Relaxed structures from a DFT study of a regular Al-Sn bond near the interface of amorphous Al2O3 on SnO(001)

They can include metastable forms and reference structures, such as a clean host or a free molecule. Learned potentials proposed many of the starting structures, and made any amorphous part.

A reaction's end (Al50H2O124Sn48), relaxed in HSE06+D3(BJ):
224
Lattice="10.7281 0 0 0 10.7281 0 0 0 28.4067" pbc="T T T"
Sn 6.964 2.334 1.536
Sn 7.086 7.749 1.537
Sn 4.358 5.008 1.588
Sn 9.862 5.101 1.586
Sn 9.704 10.424 1.577
Sn 1.634 2.37 1.652
Sn 4.23 10.336 1.835
Sn 1.775 7.763 1.937
O 8.385 3.731 2.579
O 8.259 1.056 2.728
O 5.802 6.329 2.668
O 8.501 6.418 2.722
O 5.574 0.961 2.768
O 0.217 1.077 2.785
O 5.699 3.646 2.775
O 3.01 3.678 2.827
O 5.702 9.001 2.777
O 0.334 9.14 2.823
O 8.384 9.108 2.768
O 2.885 1.01 2.871
O 0.347 3.749 2.867
O 0.463 6.45 2.904
O 3.131 6.365 2.874
O 3.014 9.038 3.142
Sn 7.113 5.027 3.801
Sn 4.336 2.365 3.94
Sn 9.622 2.416 3.86
Sn 9.701 7.77 3.927
Sn 7.025 10.413 3.886
Sn 1.727 5.005 4.003
Sn 4.508 7.631 3.993
Sn 1.55 10.491 4.035
Sn 1.624 2.396 6.325
Sn 6.985 2.369 6.294
Sn 4.396 5.002 6.317
Sn 9.763 5.12 6.3
Sn 7.096 7.736 6.308
Sn 1.724 7.759 6.325
Sn 4.318 10.371 6.316
Sn 9.678 10.48 6.317
O 2.935 1.003 7.419
O 5.616 0.975 7.44
O 8.368 3.764 7.354
O 5.785 6.34 7.419
O 3.097 6.364 7.436
O 5.712 9.027 7.438
O 0.343 9.146 7.407
O 0.246 1.108 7.482
O 8.296 1.084 7.474
O 3.003 3.684 7.46
O 5.689 3.657 7.517
O 0.321 3.787 7.484
O 8.468 6.443 7.479
O 0.415 6.466 7.477
O 3.03 9.047 7.533
O 8.388 9.127 7.473
Sn 4.308 2.321 8.584
Sn 9.658 2.447 8.566
Sn 7.082 5.047 8.565
Sn 1.713 5.079 8.585
Sn 4.413 7.689 8.577
Sn 9.77 7.802 8.583
Sn 1.639 10.441 8.586
Sn 6.997 10.419 8.579
Sn 4.398 4.97 10.94
Sn 7.058 7.735 10.942
Sn 1.817 7.792 10.941
Sn 9.683 10.594 10.928
Sn 1.604 2.384 10.968
Sn 6.941 2.358 10.978
Sn 9.726 5.103 10.954
Sn 4.307 10.345 11.01
O 0.378 9.228 11.949
O 8.317 3.818 12.001
O 3.145 6.34 12.028
O 5.822 6.282 12.041
O 5.582 0.944 12.146
O 2.894 0.967 12.07
O 8.256 1.106 12.132
O 2.999 3.634 12.064
O 0.285 3.851 12.147
O 8.509 6.546 12.146
O 0.48 6.614 12.143
O 5.735 8.987 12.129
O 8.412 9.171 12.056
O 0.218 1.161 12.173
O 5.654 3.622 12.249
O 3.043 9.015 12.267
Sn 9.818 7.89 12.979
Sn 1.758 5.067 13.235
Sn 4.244 2.29 13.311
Sn 9.635 2.477 13.299
Sn 6.989 4.993 13.257
Sn 4.422 7.64 13.303
Sn 7.005 10.417 13.27
Sn 1.618 10.455 13.3
H 9.184 5.626 14.359
H 9.916 8.85 14.393
O 9.804 6.339 14.543
O 10.643 4.085 15.93
Al 10.516 6.054 16.123
O 1.619 5.818 16.323
O 3.134 8.428 16.594
O 0.186 7.765 16.826
Al 1.466 4.128 16.857
Al 1.965 7.322 17.137
O 2.707 3.058 17.182
O 9.063 5.596 17.172
Al 9.67 3.948 17.389
O 0.635 1.248 17.508
O 8.977 10.364 17.477
O 8.722 2.557 17.793
Al 9.954 8.87 17.799
Al 3.944 9.391 17.752
O 5.885 3.646 17.86
Al 2.271 1.603 17.984
O 3.465 0.306 18.066
Al 9.775 1.104 18.07
O 8.395 8.131 18.131
O 5.742 9.023 18.125
O 0.402 4.284 18.366
Al 7.424 9.819 18.353
Al 7.044 2.596 18.561
Al 8.448 6.446 18.578
O 4.449 6.324 18.654
O 1.812 6.743 18.847
O 6.795 0.85 18.866
O 6.838 6.257 19.085
Al 5.624 7.53 19.136
Al 5.821 4.769 19.188
O 3.168 8.936 19.287
O 0.066 9.054 19.364
Al 0.591 5.569 19.604
O 9.668 0.84 19.789
O 2.307 1.584 19.843
O 9.553 5.843 19.798
Al 3.331 5.823 19.879
O 7.179 3.723 19.969
Al 3.11 10.636 19.98
Al 1.672 8.221 20.095
O 7.769 9.735 20.126
O 2 4.686 20.409
Al 6.509 0.415 20.624
O 4.66 4.798 20.6
Al 9.64 9.73 20.617
O 4.65 0.239 20.808
O 5.772 8.042 20.853
Al 2.18 2.956 20.959
O 0.638 6.945 20.968
Al 10.067 1.665 21.243
O 3.087 7.016 21.212
O 1.969 9.652 21.229
O 9.034 8.131 21.493
O 6.335 1.943 21.571
Al 9.504 6.352 21.553
O 0.643 2.724 21.716
Al 7.328 3.536 21.733
Al 7.317 8.661 21.673
O 10.164 0.053 22.005
O 3.638 2.83 21.959
O 8.927 2.796 21.98
Al 4.708 1.465 22.099
O 7.956 5.462 22.067
Al 4.555 7.586 22.071
Al 1.585 6.087 22.248
O 6.943 10.336 22.243
Al 4.415 4.501 22.387
O 10.672 5.248 22.513
O 5.064 6.149 22.887
Al 2.179 9.139 22.884
Al 10.185 3.571 23.057
O 6.09 3.976 23.15
O 2.719 4.956 23.081
O 3.941 8.893 23.096
O 6.96 7.902 23.225
Al 6.801 6.013 23.279
O 1.588 7.511 23.39
Al 7.459 0.296 23.738
Al 10.589 0.254 23.723
O 4.486 0.761 23.688
O 10.592 1.99 24.048
O 1.461 10.291 23.965
O 9.011 10.37 24.248
O 7.37 1.945 24.275
O 9.2 4.071 24.482
Al 4.749 9.666 24.474
Al 5.941 3.022 24.813
O 4.085 3.354 24.799
Al 2.748 4.507 24.806
O 6.491 10.078 24.939
O 7.205 6.306 24.975
Al 6.993 8.117 25.021
Al 1.543 7.118 25.095
Al 3.817 1.509 25.215
O 1.158 3.991 25.368
O 5.205 8.095 25.383
Al 8.463 2.673 25.562
O 2.98 6.117 25.591
O 0.026 6.401 25.599
Al 0.57 2.239 25.691
O 3.688 10.315 25.741
O 2.171 1.525 25.791
Al 10.171 4.708 25.83
O 1.528 8.597 25.933
Al 1.765 10.419 25.895
O 0.03 0.264 26.02
O 5.371 1.711 26.025
O 7.052 3.71 26.035
Al 9.156 10.272 26.026
O 8.522 8.54 26.113
Al 6.399 0.407 26.529
Al 7.132 5.397 26.469
Al 4.399 6.929 26.462
O 8.098 0.853 26.565
O 9.931 2.998 26.586
Al 9.648 7.249 26.758
O 8.835 5.669 26.971
O 5.644 5.948 27.151
Al 3.943 9.731 27.497
O 3.506 7.979 27.589
Al 1.635 8.451 27.732
O 2.178 10.165 27.744
O 5.621 10.155 27.684
O 10.684 7.935 27.956
